Relaxed structures: Fm-3m Ag(100) on I4/mmm La2O2Te(101)

14 cells of Ag(100) on 4 of La2O2Te(101), with [012] along [13-1]; the film is strained by +1.0% and −4.3% in the plane and +2.4% along its normal. The learned potential PET-MAD placed the film on the substrate, for up to three pairs of terminations. DFT then relaxed up to 6 Å on each side of the interface, with the rest of the substrate held and the rest of the film rigid, and the same atoms of each slab alone.

The interface (Ag84La40O40Te20), relaxed in r2SCAN+rVV10:
184
Lattice="-6.1695 6.8511 0 -10.2825 -6.8511 0 0 0 44.8" pbc="T T F"
La -10.283 -6.447 6.939
La -12.339 0.404 6.939
La -8.226 0.404 6.939
La -4.113 0.404 6.939
O -8.226 -5.447 7.076
O -10.283 1.404 7.076
O -6.17 1.404 7.076
O -2.057 1.404 7.076
Te -14.395 -2.043 7.999
Te -10.282 -2.043 7.999
Te -6.169 -2.043 7.999
Te -8.225 4.809 7.999
O -10.282 -5.718 9.039
O -12.339 1.133 9.039
O -8.226 1.133 9.039
O -4.113 1.133 9.039
La -12.339 -4.548 9.29
La -8.226 -4.548 9.29
La -10.282 2.303 9.29
La -6.169 2.303 9.29
La -12.339 -0.612 10.674
La -8.226 -0.612 10.674
La -4.113 -0.612 10.674
La -6.17 6.239 10.674
O -14.396 0.578 10.975
O -10.283 0.578 10.975
O -6.17 0.578 10.975
O -2.057 0.578 10.975
Te -10.282 -3.147 11.948
Te -6.169 -3.147 11.948
Te -8.226 3.704 11.948
Te -4.113 3.704 11.948
O -12.339 -0.03 12.928
O -8.226 -0.03 12.928
O -4.113 -0.03 12.928
O -6.169 6.821 12.928
La -14.396 1.11 13.287
La -10.282 1.11 13.287
La -6.169 1.11 13.287
La -2.057 1.11 13.287
La -12.339 -1.788 14.531
La -8.226 -1.788 14.531
La -4.113 -1.788 14.531
La -6.169 5.063 14.531
O -14.396 -0.648 14.89
O -10.282 -0.648 14.89
O -6.169 -0.648 14.89
O -2.057 -0.648 14.89
Te -10.282 -4.382 15.871
Te -12.339 2.469 15.871
Te -8.226 2.469 15.871
Te -4.113 2.469 15.871
O -12.339 -1.265 16.852
O -8.226 -1.265 16.852
O -4.113 -1.265 16.852
O -6.169 5.586 16.852
La -14.396 -0.125 17.211
La -10.282 -0.125 17.211
La -6.169 -0.125 17.211
La -2.057 -0.125 17.211
La -12.339 -3.023 18.455
La -8.226 -3.023 18.455
La -10.282 3.829 18.455
La -6.169 3.829 18.455
O -14.396 -1.882 18.813
O -10.282 -1.882 18.813
O -6.169 -1.882 18.813
O -8.226 4.969 18.813
Te -10.282 -5.617 19.794
Te -12.339 1.235 19.794
Te -8.226 1.235 19.794
Te -4.113 1.235 19.794
O -12.335 -2.473 20.76
O -8.22 -2.481 20.767
O -4.12 -2.48 20.761
O -6.177 4.399 20.768
La -14.384 -1.316 21.078
La -10.275 -1.315 21.086
La -6.173 -1.312 21.077
La -2.076 -1.316 21.073
La -12.339 -4.239 22.443
La -6.183 2.617 22.433
La -8.212 -4.23 22.482
La -10.293 2.628 22.478
O -4.114 3.781 22.641
O -10.263 -3.08 22.662
O -6.176 -3.058 22.679
O -8.247 3.796 22.66
Te -12.347 0.138 23.827
Te -4.098 0.156 23.778
Te -8.269 0.169 23.857
Te -10.243 -6.597 24.113
O -12.34 -3.386 24.595
O -6.184 3.508 24.564
O -8.205 -3.36 24.707
O -10.298 3.531 24.676
La -10.305 -2.348 24.812
La -6.166 -2.267 24.817
La -8.221 4.526 24.821
La -4.124 4.476 24.81
Ag -15.64 0.535 27.067
Ag -11.897 -4.769 27.325
Ag -8.108 -3.846 27.263
Ag -9.196 0.06 27.325
Ag -11.727 1.487 27.254
Ag -5.365 1.009 27.366
Ag -13.047 -0.925 27.48
Ag -2.924 -0.403 27.451
Ag -7.82 2.457 27.507
Ag -10.362 3.924 27.455
Ag -6.525 4.92 27.582
Ag -6.772 -1.375 27.682
Ag -4.069 3.447 27.72
Ag -10.576 -2.344 27.773
Ag -13.688 1.067 29.383
Ag -9.935 -4.409 29.476
Ag -6.142 -3.434 29.47
Ag -0.986 0.075 29.479
Ag -9.813 2.004 29.487
Ag -8.492 4.463 29.536
Ag -8.637 -1.909 29.635
Ag -14.952 -1.354 29.575
Ag -4.801 -0.946 29.562
Ag -11.17 -0.352 29.565
Ag -7.328 0.56 29.591
Ag -3.465 1.478 29.578
Ag -5.992 2.966 29.629
Ag -12.462 -2.884 29.668
Ag -8.045 -3.877 31.635
Ag -15.539 0.551 31.642
Ag -11.743 1.539 31.634
Ag -10.407 3.957 31.633
Ag -6.586 4.96 31.648
Ag -11.845 -4.858 31.658
Ag -10.542 -2.398 31.669
Ag -6.719 -1.433 31.657
Ag -13.054 -0.895 31.658
Ag -2.898 -0.449 31.658
Ag -9.242 0.068 31.664
Ag -5.399 1.016 31.669
Ag -7.923 2.512 31.664
Ag -4.088 3.482 31.681
Ag -9.961 -4.351 33.745
Ag -6.142 -3.372 33.745
Ag -12.458 -2.883 33.745
Ag -8.639 -1.904 33.745
Ag -14.955 -1.415 33.745
Ag -4.82 -0.925 33.745
Ag -11.136 -0.436 33.745
Ag -1.001 0.053 33.745
Ag -7.317 0.543 33.745
Ag -13.633 1.032 33.745
Ag -3.498 1.521 33.745
Ag -9.814 2.011 33.745
Ag -5.995 2.99 33.745
Ag -8.492 4.458 33.745
Ag -11.875 -4.846 35.84
Ag -8.056 -3.867 35.84
Ag -10.553 -2.399 35.84
Ag -6.734 -1.42 35.84
Ag -13.05 -0.931 35.84
Ag -2.915 -0.442 35.84
Ag -9.231 0.048 35.84
Ag -15.547 0.537 35.84
Ag -5.412 1.026 35.84
Ag -11.728 1.516 35.84
Ag -7.909 2.494 35.84
Ag -4.09 3.473 35.84
Ag -10.406 3.963 35.84
Ag -6.587 4.941 35.84
Ag -9.966 -4.355 37.9
Ag -6.147 -3.376 37.9
Ag -12.464 -2.886 37.9
Ag -8.644 -1.908 37.9
Ag -14.961 -1.418 37.9
Ag -4.825 -0.929 37.9
Ag -11.142 -0.44 37.9
Ag -1.006 0.05 37.9
Ag -7.322 0.539 37.9
Ag -13.639 1.028 37.9
Ag -3.503 1.518 37.9
Ag -9.82 2.007 37.9
Ag -6 2.986 37.9
Ag -8.497 4.454 37.9

The strained slab of Fm-3m Ag(100) alone (Ag84), relaxed in r2SCAN+rVV10:
84
Lattice="-6.1695 6.8511 0 -10.2825 -6.8511 0 0 0 24" pbc="T T F"
Ag -11.884 -4.843 6.8
Ag -8.065 -3.865 6.8
Ag -10.562 -2.397 6.8
Ag -6.743 -1.418 6.8
Ag -13.059 -0.929 6.8
Ag -2.924 -0.439 6.8
Ag -9.24 0.05 6.8
Ag -15.556 0.54 6.8
Ag -5.421 1.029 6.8
Ag -11.737 1.518 6.8
Ag -7.918 2.497 6.8
Ag -4.099 3.476 6.8
Ag -10.415 3.965 6.8
Ag -6.596 4.944 6.8
Ag -9.974 -4.355 8.861
Ag -6.154 -3.377 8.861
Ag -12.471 -2.887 8.861
Ag -8.652 -1.909 8.861
Ag -14.968 -1.419 8.861
Ag -4.832 -0.93 8.861
Ag -11.149 -0.44 8.861
Ag -1.013 0.049 8.861
Ag -7.33 0.538 8.861
Ag -13.646 1.028 8.861
Ag -3.51 1.517 8.861
Ag -9.827 2.006 8.861
Ag -6.008 2.985 8.861
Ag -8.505 4.453 8.861
Ag -11.882 -4.844 10.954
Ag -8.063 -3.866 10.954
Ag -10.56 -2.397 10.954
Ag -6.741 -1.419 10.954
Ag -13.057 -0.929 10.954
Ag -2.921 -0.44 10.954
Ag -9.238 0.049 10.954
Ag -15.554 0.539 10.954
Ag -5.419 1.028 10.954
Ag -11.735 1.517 10.954
Ag -7.916 2.496 10.954
Ag -4.096 3.475 10.954
Ag -10.413 3.964 10.954
Ag -6.594 4.943 10.954
Ag -9.971 -4.353 13.046
Ag -6.151 -3.374 13.046
Ag -12.468 -2.885 13.046
Ag -8.649 -1.906 13.046
Ag -14.965 -1.417 13.046
Ag -4.829 -0.928 13.046
Ag -11.146 -0.438 13.046
Ag -1.01 0.051 13.046
Ag -7.326 0.54 13.046
Ag -13.643 1.03 13.046
Ag -3.507 1.519 13.046
Ag -9.824 2.009 13.046
Ag -6.004 2.987 13.046
Ag -8.502 4.455 13.046
Ag -11.884 -4.848 15.14
Ag -8.065 -3.869 15.14
Ag -10.562 -2.401 15.14
Ag -6.743 -1.423 15.14
Ag -13.06 -0.933 15.14
Ag -2.924 -0.444 15.14
Ag -9.241 0.046 15.14
Ag -15.557 0.535 15.14
Ag -5.421 1.024 15.14
Ag -11.738 1.514 15.14
Ag -7.918 2.492 15.14
Ag -4.099 3.471 15.14
Ag -10.416 3.96 15.14
Ag -6.596 4.939 15.14
Ag -9.976 -4.357 17.2
Ag -6.157 -3.378 17.2
Ag -12.473 -2.889 17.2
Ag -8.654 -1.91 17.2
Ag -14.97 -1.421 17.2
Ag -4.835 -0.931 17.2
Ag -11.151 -0.442 17.2
Ag -1.015 0.047 17.2
Ag -7.332 0.537 17.2
Ag -13.648 1.026 17.2
Ag -3.513 1.516 17.2
Ag -9.829 2.005 17.2
Ag -6.01 2.984 17.2
Ag -8.507 4.452 17.2
